Relaxed surfaces of Bi12WIn3O28 (P1)

Miller indices refer to the conventional cell with roughly a = 10.1 Å, b = 7.8 Å, c = 10.1 Å, alpha = 112.7°, beta = 81.7°, gamma = 67.3°. A slab's termination, or an adsorbate's site, needn't be the most stable one. Unless it was free, the lattice is the bulk crystal's, which may come from another functional.

A (103) slab (48 Bi, 12 In, 112 O and 4 W atoms, net moment 4 μB), relaxed in r2SCAN with the first 76 atoms held:
176
Lattice="7.8353 0 0 0.078 26.4461 0 0 0 26.5313" pbc="T T F"
O 3.953 4.324 11.027
O 3.977 17.217 10.998
O 0.192 23.963 10.969
O 6.373 8.26 11.085
O 7.493 10.986 11.063
O 1.788 21.069 11.179
O 6.456 21.173 11.161
O 1.784 7.884 11.329
Bi 2.164 9.975 11.384
Bi 2.203 23.196 11.463
Bi 5.752 16.268 11.634
W 4.007 0.017 11.711
Bi 5.808 3.303 11.67
Bi 3.546 6.547 11.694
In 0.03 6.747 11.74
Bi 0.367 13.211 11.725
In 4.037 13.236 11.673
In 0.074 19.735 11.66
Bi 3.608 19.885 11.66
Bi 5.927 23.15 11.707
Bi 0.393 0.043 11.765
Bi 5.719 10.202 11.807
Bi 2.128 3.256 11.9
Bi 2.184 16.496 12.018
O 1.838 18.592 12.005
O 1.743 5.436 12.218
O 6.486 5.239 12.306
O 6.457 18.185 12.311
O 3.993 22.189 12.28
O 3.943 9.274 12.458
O 7.473 15.409 12.452
O 0.053 2.081 12.552
O 3.831 1.616 12.723
O 2.296 12.451 12.714
O 5.483 12.111 12.798
O 4.178 15.176 12.768
O 2.375 25.727 12.766
O 5.206 25.653 12.846
O 1.24 9.586 13.686
O 1.629 23.204 13.714
O 7.681 7.233 13.83
O 0.294 20.082 13.777
O 6.259 22.835 13.814
O 6.228 9.61 13.856
O 4.074 6.323 14.127
O 0.078 13.13 14.185
O 2.498 17.066 14.243
O 3.618 19.792 14.221
O 0.102 26.023 14.156
O 5.67 3.429 14.337
O 2.503 3.533 14.319
O 5.744 16.69 14.487
Bi 6.124 18.781 14.542
Bi 6.085 5.556 14.621
In 3.957 2.095 14.818
Bi 7.49 2.245 14.818
Bi 1.933 12.109 14.828
In 0.162 22.042 14.831
Bi 1.877 25.074 14.792
Bi 1.974 5.51 14.865
W 0.132 8.823 14.869
Bi 4.353 8.849 14.923
Bi 7.507 15.353 14.852
In 3.99 15.553 14.898
Bi 4.328 22.017 14.883
Bi 1.844 19.008 14.965
Bi 6.088 12.063 15.058
O 5.72 0.952 15.163
Bi 6.144 25.302 15.175
O 0.04 4.549 15.438
O 5.703 14.242 15.376
O 2.504 0.545 15.469
O 2.611 14.045 15.464
O 0.068 18.08 15.616
O 3.598 24.215 15.61
O 4.013 10.887 15.71
O 1.298 18.4 7.405
O 0.34 2.342 7.473
O 7.665 16.04 7.494
O 1.625 5.709 7.551
O 6.084 5.369 7.843
O 6.238 18.479 7.861
O 5.666 25.511 8.027
O 0.115 8.499 8.084
O 2.44 12.215 8.096
O 5.677 12.32 8.065
O 2.345 25.866 8.114
O 3.704 2.088 8.244
O 4.085 15.13 8.203
O 0.081 22.033 8.248
Bi 6.023 1.236 8.341
In 0.076 4.355 8.39
W 0.086 17.594 8.388
In 3.974 10.984 8.549
Bi 2.058 14.223 8.508
Bi 6.076 14.419 8.537
Bi 4.245 4.37 8.621
O 5.674 9.8 8.644
Bi 7.403 11.096 8.596
Bi 1.787 1.383 8.688
Bi 1.737 7.378 8.727
Bi 4.369 17.646 8.672
Bi 1.843 20.881 8.694
Bi 7.476 24.26 8.671
In 3.914 24.556 8.68
Bi 6.156 7.55 8.847
Bi 6.19 20.884 8.908
O 2.626 9.32 9.115
O 2.658 22.887 9.21
O 5.669 23.17 9.185
O 0.046 13.341 9.283
O 7.75 0.447 9.447
O 3.54 6.581 9.434
O 6.124 3.338 9.487
O 0.096 19.55 9.526
O 3.918 19.677 9.49
O 1.454 3.323 9.712
O 0.098 6.317 9.692
O 6.176 16.78 9.653
O 1.078 16.939 9.767
O 5.118 0.714 10.483
O 4.205 11.272 10.636
O 2.334 14.049 10.608
O 5.594 14.294 10.639
O 2.276 0.793 10.769
O 3.795 24.828 10.764
O 6.263 8.086 15.842
O 7.774 10.448 15.805
O 1.697 20.998 15.906
O 6.285 21.239 15.924
O 0.345 23.975 15.896
O 1.264 8.067 16.05
O 5.47 5.513 16.79
O 5.032 18.337 16.77
O 4.072 2.496 16.871
O 2.273 18.51 16.931
O 2.274 5.419 17.025
O 3.998 15.787 17.027
O 0.085 15.579 17.084
O 7.525 2.184 17.178
O 3.903 8.349 17.156
O 4.002 21.923 17.224
O 1.766 12.06 17.416
O 6.671 12.429 17.39
O 6.616 25.93 17.401
Bi 2.274 1.252 17.709
Bi 2.316 14.351 17.656
Bi 5.819 14.365 17.835
Bi 5.696 1.447 17.855
Bi 0.39 4.415 17.914
Bi 5.789 7.435 17.891
In 7.826 10.736 17.9
Bi 3.544 10.926 17.914
Bi 0.478 17.571 17.917
O 1.828 25.458 17.859
Bi 2.193 20.825 18.019
Bi 6.033 21.036 18.042
Bi 3.554 24.135 17.979
In 0.126 24.265 17.991
In 4.052 4.455 18.134
Bi 2.105 7.564 18.205
O 4.073 13.191 18.153
W 4.036 17.678 18.153
O 7.714 6.721 18.325
O 0.2 20.167 18.363
O 6.407 23.053 18.435
O 4.071 0.327 18.498
O 6.271 9.392 18.469
O 1.692 9.676 18.521
O 1.813 22.942 18.51
O 2.203 3.452 18.72
O 2.363 16.825 18.742
O 5.593 3.141 19
O 3.777 19.276 19.021
O 4.391 6.405 19.08
O 5.254 16.928 19.162

A (101) slab (24 Bi, 6 In, 56 O and 2 W atoms), relaxed in r2SCAN with the first 34 atoms held:
88
Lattice="7.8353 0 0 -0.0073 10.8593 0 0 0 28.8745" pbc="T T F"
O 7.588 4.852 11.592
O 3.851 7.31 11.663
O 1.147 6.85 12.844
O 2.213 1.367 12.963
O 6.136 6.77 12.996
O 5.418 1.725 13.096
In 3.952 0.13 13.329
Bi 0.282 0.079 13.357
W 0.039 5.541 13.362
Bi 4.261 5.531 13.421
O 5.39 9.42 13.589
O 2.203 9.745 13.719
O 1.161 4.222 13.814
O 6.165 4.329 13.793
Bi 5.666 2.62 15.06
O 3.892 3.761 15.095
O 7.699 6.254 15.115
O 7.388 1.445 15.227
O 3.92 6.731 15.247
Bi 1.841 8.238 15.24
O 4.093 1.072 15.348
O 7.821 9.442 15.311
Bi 5.996 8.066 15.4
Bi 2.099 2.582 15.505
O 6.372 3.785 16.727
O 1.752 4.294 16.714
O 2.519 9.443 16.883
O 5.611 9.655 16.927
Bi 7.421 0.004 17.146
In 7.824 5.425 17.099
Bi 3.523 5.546 17.186
In 3.905 0.139 17.3
O 1.703 6.789 17.482
O 5.659 1.304 17.627
O 3.922 1.255 7.58
O 7.621 6.522 7.674
Bi 1.734 7.968 7.735
Bi 2.116 2.599 7.843
Bi 5.673 2.625 7.757
O 0.001 9.253 7.772
O 7.654 1.478 7.865
O 3.838 3.966 7.906
O 4.037 7.007 7.97
Bi 6.005 7.96 7.962
O 5.622 9.825 8.993
O 2.376 9.517 9.141
O 1.615 4.283 9.298
Bi 7.603 10.831 9.278
In 3.901 0.141 9.388
O 6.192 4.137 9.438
Bi 3.671 5.403 9.441
In 7.772 5.59 9.576
O 1.632 6.997 9.68
O 2.329 1.625 9.798
O 5.508 1.606 9.794
O 6.265 7.252 9.982
Bi 2.11 8.557 11.223
Bi 6.038 2.995 11.299
O 4.091 10.044 11.337
O 7.771 1.936 11.507
Bi 1.897 2.931 11.48
O 4.205 3.836 11.526
O 7.462 9.377 11.639
Bi 5.632 8.447 11.703
O 6.34 6.836 17.626
O 2.409 1.759 17.711
O 0.092 4.288 18.885
Bi 5.925 2.889 19.022
Bi 2.061 8.228 19.081
O 3.641 3.982 19.204
O 0.047 9.838 19.228
O 4.07 10.008 19.25
Bi 1.775 2.966 19.422
O 3.779 6.74 19.415
Bi 6.172 7.967 19.446
O 7.776 1.782 19.553
O 0.357 7.185 19.977
O 4.738 1.544 20.335
W 3.812 0.034 20.8
O 2.208 1.368 20.773
In 7.668 5.321 20.777
O 5.931 4.025 20.871
Bi 0.368 0.114 20.982
Bi 4.144 5.344 21.022
O 1.559 4.224 21.119
O 5.953 6.557 21.133
O 2.23 9.851 21.222
O 4.888 10.215 21.964
